Relaxed point defects in Sr2Ge (Fm-3m)

Each is one defect in a periodic cell, named by the atoms that it adds and removes. Nearby atoms may have rearranged, and its site needn't be the most stable one. Unless it was free, the lattice is the bulk crystal's, which may come from another functional.

One interstitial Ge atom (Ge17Sr32, charge -2), relaxed in r2SCAN:
49
Lattice="-7.6463 7.6463 -7.6463 7.6463 7.6463 -7.6463 -7.6463 -7.6463 -7.6463" pbc="T T T"
Ge -3.822 7.563 -19.111
Sr -9.572 1.929 -17.205
Sr -9.564 5.714 -17.212
Sr -5.759 5.752 -17.181
Sr -5.706 9.57 -17.222
Sr -1.929 9.576 -17.214
Ge -11.468 3.822 -15.311
Ge -3.821 11.467 -15.277
Ge -3.823 3.821 -15.031
Sr -13.338 1.925 -13.384
Sr -9.607 1.922 -13.373
Sr -1.92 9.594 -13.376
Sr -1.917 13.334 -13.384
Sr -1.88 1.84 -13.318
Sr -5.773 1.854 -13.329
Sr -5.766 5.802 -13.316
Sr -1.873 5.788 -13.331
Ge -3.824 3.821 -11.942
Ge -7.707 -3.824 -11.464
Ge -3.816 -0.271 -11.476
Ge -7.845 3.825 -11.491
Ge 0.201 3.819 -11.493
Ge 3.823 7.726 -11.466
Ge -3.826 7.913 -11.478
Ge 0.063 11.465 -11.464
Sr -5.649 1.968 -9.753
Sr -1.984 1.968 -9.736
Sr -5.657 5.677 -9.737
Sr -1.996 5.671 -9.749
Sr -5.724 -5.721 -9.565
Sr -5.721 -1.93 -9.558
Sr 1.935 5.712 -9.568
Sr 5.706 5.721 -9.577
Sr -9.534 -5.758 -9.533
Sr -9.524 -1.881 -9.546
Sr 1.883 9.525 -9.548
Ge -7.624 0.023 -7.676
Ge -0.02 0.022 -7.678
Ge -3.825 3.82 -7.694
Ge -7.626 7.62 -7.678
Ge -0.022 7.621 -7.679
Sr -5.733 1.914 -5.786
Sr -1.914 1.912 -5.778
Sr -5.731 5.729 -5.777
Sr -1.912 5.728 -5.788
Sr -5.685 -1.926 -5.728
Sr -1.955 -1.928 -5.735
Sr 1.919 1.953 -5.74
Sr 1.921 5.695 -5.732

One interstitial Ge atom (Ge17Sr32, charge -1, atomic moments summing to 0.4 μB), relaxed in r2SCAN:
49
Lattice="-7.6463 7.6463 -7.6463 7.6463 7.6463 -7.6463 -7.6463 -7.6463 -7.6463" pbc="T T T"
Ge -3.823 7.565 -19.108
Sr -5.759 5.756 -17.191
Sr -5.703 9.568 -17.227
Sr -1.937 9.571 -17.221
Ge -11.468 3.821 -15.34
Ge -3.822 11.467 -15.264
Ge -3.822 3.822 -15.044
Sr -13.327 1.922 -13.384
Sr -9.614 1.919 -13.376
Sr -1.915 9.582 -13.391
Sr -1.914 13.35 -13.396
Sr -5.82 1.879 -13.347
Sr -1.826 1.873 -13.339
Sr -5.818 5.769 -13.339
Sr -1.824 5.764 -13.347
Ge -3.823 3.822 -11.91
Ge -7.679 -3.824 -11.466
Ge -3.821 -0.113 -11.497
Ge -7.87 3.822 -11.492
Ge 0.226 3.82 -11.493
Ge 3.823 7.724 -11.462
Ge -3.824 7.754 -11.497
Ge 0.034 11.467 -11.466
Sr -5.696 1.98 -9.703
Sr -1.943 1.981 -9.694
Sr -5.701 5.662 -9.693
Sr -1.949 5.661 -9.703
Sr -9.528 -1.883 -9.552
Sr -5.724 -1.916 -9.562
Sr -1.918 -1.916 -9.568
Sr 1.94 5.716 -9.575
Sr 5.705 5.722 -9.581
Sr 1.884 9.526 -9.553
Sr -5.726 9.557 -9.569
Sr -1.922 9.559 -9.562
Ge -7.622 0.02 -7.678
Ge -0.022 0.019 -7.678
Ge -3.824 3.82 -7.687
Ge -7.623 7.623 -7.678
Ge -0.023 7.623 -7.679
Sr -5.729 1.913 -5.773
Sr -1.917 1.911 -5.765
Sr 1.915 1.939 -5.751
Sr -5.728 5.731 -5.765
Sr -1.917 5.731 -5.773
Sr -5.676 -1.924 -5.731
Sr -1.965 -1.925 -5.736
Sr 1.916 5.707 -5.746
Sr -1.887 1.885 -1.898

Ge in place of one Sr atom (Ge17Sr31, charge -1, atomic moments summing to 0.3 μB), relaxed in r2SCAN:
48
Lattice="-7.6463 7.6463 -7.6463 7.6463 7.6463 -7.6463 -7.6463 -7.6463 -7.6463" pbc="T T T"
Ge -7.552 7.699 -22.83
Ge -6.188 9.035 -21.076
Sr -1.872 5.658 -17.16
Sr -1.934 13.351 -17.218
Sr -5.719 5.703 -17.138
Sr -13.274 2.004 -16.978
Ge -7.691 0.015 -15.291
Ge -3.823 3.805 -15.262
Sr -10.123 1.882 -13.484
Sr -9.456 -1.931 -13.355
Sr -1.886 -1.885 -13.365
Sr -5.914 1.934 -13.377
Sr -1.899 9.613 -13.417
Sr -13.294 -1.952 -13.302
Sr -1.883 2.003 -13.283
Sr -5.739 5.751 -13.346
Sr -1.938 5.839 -13.344
Ge -3.839 0.064 -11.517
Ge 0.058 11.445 -11.514
Ge -7.604 -3.839 -11.44
Ge -11.401 -0.174 -11.426
Ge -7.708 3.853 -11.448
Ge -0.2 3.94 -11.378
Ge -3.847 7.698 -11.444
Sr 1.812 1.842 -10.054
Sr -1.818 -1.815 -9.666
Sr -5.688 -1.811 -9.611
Sr -9.563 1.847 -9.585
Sr -5.759 1.966 -9.557
Sr -5.761 5.774 -9.557
Sr 1.843 5.752 -9.578
Sr -1.805 9.611 -9.622
Sr 1.972 9.551 -9.554
Sr -1.958 1.947 -9.484
Sr -1.997 5.797 -9.495
Ge -3.638 -3.639 -7.871
Ge -7.652 -0.049 -7.659
Ge 0.038 0.044 -7.684
Ge 3.846 3.856 -7.693
Ge -3.849 3.81 -7.616
Sr -5.783 -2.556 -5.832
Sr -1.891 -1.873 -5.797
Sr 1.929 1.938 -5.81
Sr 1.962 5.755 -5.769
Sr -5.719 1.689 -5.73
Sr -1.9 1.919 -5.689
Ge -3.779 -0.042 -3.779
Sr -1.858 1.881 -1.897

Ge in place of one Sr atom (Ge17Sr31, charge -3, atomic moments summing to 0.3 μB), relaxed in r2SCAN:
48
Lattice="-7.6463 7.6463 -7.6463 7.6463 7.6463 -7.6463 -7.6463 -7.6463 -7.6463" pbc="T T T"
Sr -5.645 5.83 -20.927
Ge -3.663 7.396 -18.889
Sr -1.881 1.887 -17.162
Sr -9.437 2.012 -17.236
Sr -5.661 1.887 -17.144
Sr -1.801 5.624 -17.064
Sr -5.648 5.68 -17.063
Ge 0.015 7.612 -15.27
Ge -7.692 0.043 -15.247
Ge -3.789 3.793 -15.186
Ge -13.751 1.264 -14.081
Sr -10.509 1.674 -13.616
Sr 1.735 4.92 -13.534
Sr -5.669 -1.858 -13.407
Sr -9.583 5.68 -13.431
Sr -1.877 9.628 -13.418
Sr -9.445 -1.945 -13.271
Sr -5.901 1.96 -13.325
Sr -1.639 1.987 -13.297
Sr -5.754 5.793 -13.28
Sr -1.961 5.846 -13.261
Sr 1.946 9.355 -13.328
Ge -7.562 -3.829 -11.462
Ge -3.791 0.097 -11.496
Ge -3.838 7.753 -11.47
Ge 0.083 11.478 -11.477
Ge -7.639 3.894 -11.398
Ge 3.867 7.618 -11.409
Ge -0.248 4.034 -11.236
Sr 1.76 1.78 -10.275
Sr -1.799 -1.779 -9.671
Sr -5.647 -1.768 -9.603
Sr -9.57 1.855 -9.612
Sr -9.559 5.72 -9.571
Sr 1.834 5.723 -9.581
Sr -5.634 -5.631 -9.497
Sr -5.755 2.01 -9.495
Sr -5.749 5.822 -9.468
Sr -1.968 2.021 -9.439
Sr -2.032 5.882 -9.401
Ge -3.654 -3.608 -7.906
Ge 0.012 0.017 -7.676
Ge 3.856 3.87 -7.684
Ge 7.504 7.555 -7.717
Ge -3.842 3.825 -7.532
Sr 1.944 1.955 -5.931
Sr 5.753 5.76 -5.761
Sr -1.875 1.876 -5.653

Sr in place of one Ge atom (Ge15Sr33, charge -2), relaxed in r2SCAN:
48
Lattice="-7.6463 7.6463 -7.6463 7.6463 7.6463 -7.6463 -7.6463 -7.6463 -7.6463" pbc="T T T"
Sr -5.739 5.753 -17.19
Sr -1.903 5.754 -17.185
Sr -5.74 9.539 -17.19
Sr -1.903 9.539 -17.185
Ge -3.853 3.856 -15.294
Ge -3.855 11.435 -15.294
Sr -9.547 1.899 -13.394
Sr -5.742 1.898 -13.396
Sr -5.743 5.755 -13.401
Sr -1.905 5.751 -13.403
Sr -5.743 9.538 -13.401
Sr -1.904 9.54 -13.401
Sr -13.197 -2.089 -13.2
Sr -13.2 2.09 -13.206
Sr -2.089 2.088 -13.207
Ge -7.645 3.781 -11.515
Ge -3.792 7.646 -11.504
Ge -11.436 0 -11.437
Ge -3.855 0.001 -11.44
Ge 0 3.863 -11.434
Ge 0.001 11.429 -11.432
Sr -5.545 5.545 -9.749
Sr -5.74 -1.894 -9.54
Sr -1.903 -1.89 -9.545
Sr -5.742 1.894 -9.539
Sr -1.904 1.892 -9.545
Sr 1.896 5.748 -9.546
Sr -1.897 5.751 -9.544
Sr -1.899 9.544 -9.545
Sr 1.9 9.543 -9.546
Sr -7.647 7.64 -7.67
Ge -3.79 -3.788 -7.649
Ge -7.645 0 -7.648
Ge 0.001 0 -7.649
Ge -3.79 3.791 -7.649
Ge 0 7.648 -7.647
Sr -5.741 -1.893 -5.757
Sr -1.904 -1.892 -5.757
Sr -5.743 1.896 -5.756
Sr -1.903 1.892 -5.756
Sr -1.9 5.748 -5.75
Sr 1.902 5.748 -5.752
Sr 5.553 5.554 -5.555
Ge -3.855 0.001 -3.861
Ge 0 3.865 -3.866
Sr -2.102 -2.101 -2.105
Sr -2.099 2.098 -2.1
Sr 2.099 2.099 -2.098

Sr in place of one Ge atom (Ge15Sr33, charge -1, atomic moments summing to 0.1 μB), relaxed in r2SCAN:
48
Lattice="-7.6463 7.6463 -7.6463 7.6463 7.6463 -7.6463 -7.6463 -7.6463 -7.6463" pbc="T T T"
Ge -3.795 7.645 -19.085
Sr -5.748 5.754 -17.183
Sr -1.895 5.758 -17.186
Sr -5.748 9.539 -17.186
Sr -1.896 9.533 -17.186
Ge -3.849 3.855 -15.294
Ge -3.85 11.437 -15.294
Sr -9.546 1.898 -13.397
Sr -5.744 1.896 -13.399
Sr -5.75 5.756 -13.409
Sr -1.896 5.755 -13.403
Sr -5.749 9.538 -13.406
Sr -1.897 9.535 -13.402
Sr -2.086 2.092 -13.203
Sr 2.09 2.094 -13.201
Sr -2.087 13.199 -13.202
Sr 2.088 13.201 -13.202
Ge -7.644 3.787 -11.509
Ge -3.796 7.645 -11.504
Ge -3.849 0.001 -11.44
Ge -0.001 3.859 -11.437
Ge 0.001 11.434 -11.437
Sr -9.742 5.545 -9.75
Sr -5.555 5.549 -9.746
Sr -5.749 -1.888 -9.541
Sr -1.895 -1.891 -9.538
Sr -5.75 1.887 -9.538
Sr -1.896 1.892 -9.541
Sr 1.896 5.749 -9.547
Sr -1.897 5.752 -9.544
Sr -1.898 9.543 -9.544
Sr 1.899 9.542 -9.545
Ge -3.795 -3.79 -7.65
Sr -7.645 7.636 -7.668
Ge -7.646 -0.001 -7.647
Ge 0 0.002 -7.649
Ge -3.795 3.792 -7.65
Ge 0.001 7.647 -7.647
Sr -5.748 -1.89 -5.755
Sr -1.897 -1.892 -5.764
Sr -5.749 1.89 -5.757
Sr -1.896 1.892 -5.76
Sr -1.898 5.749 -5.751
Sr 1.9 5.75 -5.751
Ge -3.85 0.001 -3.859
Ge 0.001 3.859 -3.863
Sr -2.093 2.1 -2.103
Sr 2.093 2.1 -2.101

One interstitial Sr atom (Ge36Sr73, charge +2), relaxed in r2SCAN:
109
Lattice="0 -7.6463 15.2925 15.2925 0 7.6463 -7.6463 15.2925 0" pbc="T T T"
Sr 1.906 1.909 1.918
Sr -1.907 5.735 1.909
Sr -1.908 9.555 1.945
Sr -5.745 13.385 1.941
Ge 3.825 -0.009 3.822
Ge -0.009 3.827 3.839
Ge -3.824 7.646 3.83
Ge -0.017 11.47 3.818
Sr 1.932 -1.935 5.728
Sr -1.9 1.909 5.717
Sr 1.913 1.912 5.737
Sr 5.739 1.911 5.744
Sr 9.557 1.906 5.743
Sr -1.897 5.744 5.714
Sr 1.912 5.741 5.743
Sr 5.732 5.734 5.743
Sr 5.713 9.549 5.742
Sr -5.739 9.56 5.748
Sr -1.913 9.566 5.747
Sr 1.923 9.58 5.717
Sr -1.911 13.382 5.746
Sr 1.905 13.385 5.74
Ge 0.039 -0.034 7.616
Ge 11.469 3.834 7.635
Ge 0.035 7.685 7.616
Ge 3.83 11.474 7.641
Ge 7.645 0.001 7.652
Ge 15.255 0.036 7.686
Ge 3.816 3.822 7.663
Ge 7.613 7.611 7.686
Ge -3.823 11.462 7.668
Ge -3.823 3.825 7.819
Sr -1.782 1.784 9.439
Sr -1.784 5.864 9.437
Sr 1.918 -1.902 9.565
Sr 5.735 -1.903 9.562
Sr 9.553 -1.906 9.56
Sr 1.943 1.908 9.558
Sr 5.744 1.913 9.565
Sr 9.556 1.913 9.556
Sr 13.361 1.936 9.574
Sr 1.935 5.747 9.562
Sr 5.726 5.716 9.586
Sr 9.558 5.73 9.556
Sr -5.739 9.586 9.557
Sr -1.907 9.592 9.559
Sr 1.916 9.561 9.56
Sr 5.734 9.556 9.559
Sr 9.545 9.552 9.589
Sr 5.732 13.384 9.565
Ge -0.002 -3.822 11.474
Ge 3.815 0.018 11.473
Ge 11.466 0.013 11.483
Sr -3.821 3.825 11.464
Ge -0.163 3.826 11.477
Ge 7.664 3.825 11.485
Ge -3.826 7.485 11.476
Ge 3.813 7.64 11.476
Ge -0.012 11.462 11.472
Ge 7.655 11.469 11.464
Sr 1.903 -5.707 13.401
Sr -1.906 -1.935 13.394
Sr 1.912 -1.904 13.389
Sr 5.711 -1.921 13.366
Sr 9.555 -1.915 13.385
Sr 13.385 -1.906 13.388
Sr 1.937 1.907 13.389
Sr 5.743 1.912 13.379
Sr 9.551 1.906 13.356
Sr 1.936 5.75 13.393
Sr 5.742 5.741 13.387
Sr 9.551 5.74 13.36
Sr -1.911 9.581 13.396
Sr 1.907 9.56 13.392
Sr 5.718 9.575 13.369
Sr -1.787 1.787 13.513
Sr -5.861 5.861 13.511
Sr -1.787 5.862 13.514
Ge -3.823 3.824 15.137
Ge 3.819 -3.832 15.289
Ge 11.472 -3.812 15.307
Ge 0.034 -0.033 15.331
Ge 7.612 -0.034 15.26
Ge 3.821 3.824 15.297
Ge 0.033 7.682 15.335
Ge 7.613 7.682 15.263
Sr 9.43 1.784 17.084
Sr 9.429 5.863 17.085
Sr 5.737 -5.729 17.213
Sr 9.579 -5.724 17.229
Sr 1.927 -1.927 17.227
Sr 5.739 -1.912 17.203
Sr 9.556 -1.933 17.198
Sr 13.388 -1.938 17.193
Sr 1.904 1.908 17.209
Sr 5.707 1.9 17.203
Sr -1.907 5.742 17.242
Sr 1.902 5.736 17.216
Sr 5.707 5.74 17.204
Sr 5.733 9.551 17.204
Ge 7.658 -3.813 19.124
Ge 3.834 0.009 19.119
Ge 11.472 0.162 19.121
Ge 7.808 3.824 19.119
Ge 3.832 7.631 19.121
Sr 13.374 -5.742 21.032
Sr 9.552 -1.941 21.039
Sr 5.704 5.742 21.039
Sr 9.435 1.788 21.16

One Sr vacancy (Ge36Sr71, charge -2), relaxed in r2SCAN:
107
Lattice="0 -7.6463 15.2925 15.2925 0 7.6463 -7.6463 15.2925 0" pbc="T T T"
Sr -1.918 9.547 1.916
Sr -5.733 13.763 1.917
Sr -1.927 5.751 1.972
Ge 3.823 7.579 3.807
Ge 0.028 11.401 3.83
Ge -3.863 7.697 3.851
Ge 3.964 -0.139 3.961
Ge -0.131 3.954 3.963
Sr 1.92 1.911 5.353
Sr 5.768 1.851 5.749
Sr 9.569 1.907 5.729
Sr 5.721 5.694 5.696
Sr 1.913 9.524 5.732
Sr 5.727 9.493 5.712
Sr 1.914 13.356 5.727
Sr 1.973 -1.927 5.765
Sr -1.916 1.967 5.764
Sr 1.861 5.738 5.756
Sr -1.969 5.783 5.806
Sr -5.745 9.572 5.796
Sr -1.918 9.554 5.757
Sr -1.85 13.32 5.796
Ge 0.011 0.005 7.615
Ge 3.836 3.823 7.598
Ge 11.51 3.828 7.647
Ge 7.653 7.656 7.644
Ge 3.809 11.418 7.628
Ge 7.714 -0.008 7.673
Ge -0.016 7.662 7.697
Ge -3.815 11.441 7.713
Sr 1.939 1.916 9.417
Sr 5.796 1.923 9.543
Sr 5.73 5.735 9.518
Sr 5.732 13.358 9.506
Sr 1.918 -1.905 9.568
Sr 5.759 -1.905 9.56
Sr 9.593 -1.908 9.559
Sr -1.908 1.912 9.569
Sr 9.716 1.926 9.557
Sr 13.766 1.913 9.558
Sr -1.933 5.742 9.62
Sr 1.91 5.729 9.563
Sr 9.564 5.79 9.556
Sr -1.914 9.557 9.591
Sr 1.911 9.559 9.556
Sr 5.741 9.553 9.556
Sr 9.553 9.698 9.584
Sr -5.749 9.557 9.716
Ge 3.853 0.041 11.418
Ge -0.005 -3.823 11.511
Ge 7.697 -3.804 11.456
Ge 11.538 0.014 11.465
Ge -0.001 3.817 11.459
Ge 7.667 3.85 11.456
Ge -3.839 7.647 11.535
Ge 3.823 7.647 11.469
Ge 7.648 11.516 11.481
Sr 5.807 -1.852 13.334
Sr 1.91 1.907 13.326
Sr -1.886 -1.936 13.407
Sr 1.974 -1.895 13.363
Sr 9.623 -1.89 13.372
Sr 13.422 -1.873 13.367
Sr -1.908 1.909 13.401
Sr 5.748 1.942 13.358
Sr 9.574 1.932 13.373
Sr -5.792 5.705 13.373
Sr -1.95 5.749 13.421
Sr 1.872 5.74 13.379
Sr 5.714 5.756 13.36
Sr 9.528 5.756 13.392
Sr -1.89 9.608 13.376
Sr 1.916 9.56 13.388
Sr 5.734 9.596 13.374
Sr 1.911 -5.734 13.77
Ge 3.964 -3.691 15.161
Ge 11.461 -3.822 15.298
Ge 0.003 -0.041 15.287
Ge 7.692 0.034 15.27
Ge 3.811 3.804 15.266
Ge 11.438 3.846 15.334
Ge -3.829 3.854 15.302
Ge -0.047 7.633 15.293
Ge 7.622 7.658 15.312
Sr 5.768 -1.905 17.146
Sr 9.42 -5.762 17.198
Sr 5.358 -5.741 17.205
Sr 1.914 -2.301 17.204
Sr 9.571 -1.913 17.205
Sr 13.403 -1.914 17.206
Sr 1.913 1.753 17.189
Sr 5.727 1.898 17.184
Sr 9.559 1.911 17.204
Sr 1.896 5.674 17.192
Sr 5.713 5.722 17.172
Sr 9.538 5.742 17.219
Sr 5.681 9.561 17.21
Sr -1.897 5.702 17.263
Ge 7.619 -3.832 19.11
Ge 11.476 -0.004 19.121
Ge 7.622 3.78 19.082
Ge 3.771 7.617 19.074
Sr 13.364 -5.795 21.009
Sr 9.562 -1.932 21.028
Sr 9.559 1.902 21.029
Sr 5.687 5.665 20.969
Ge 7.514 7.51 22.807
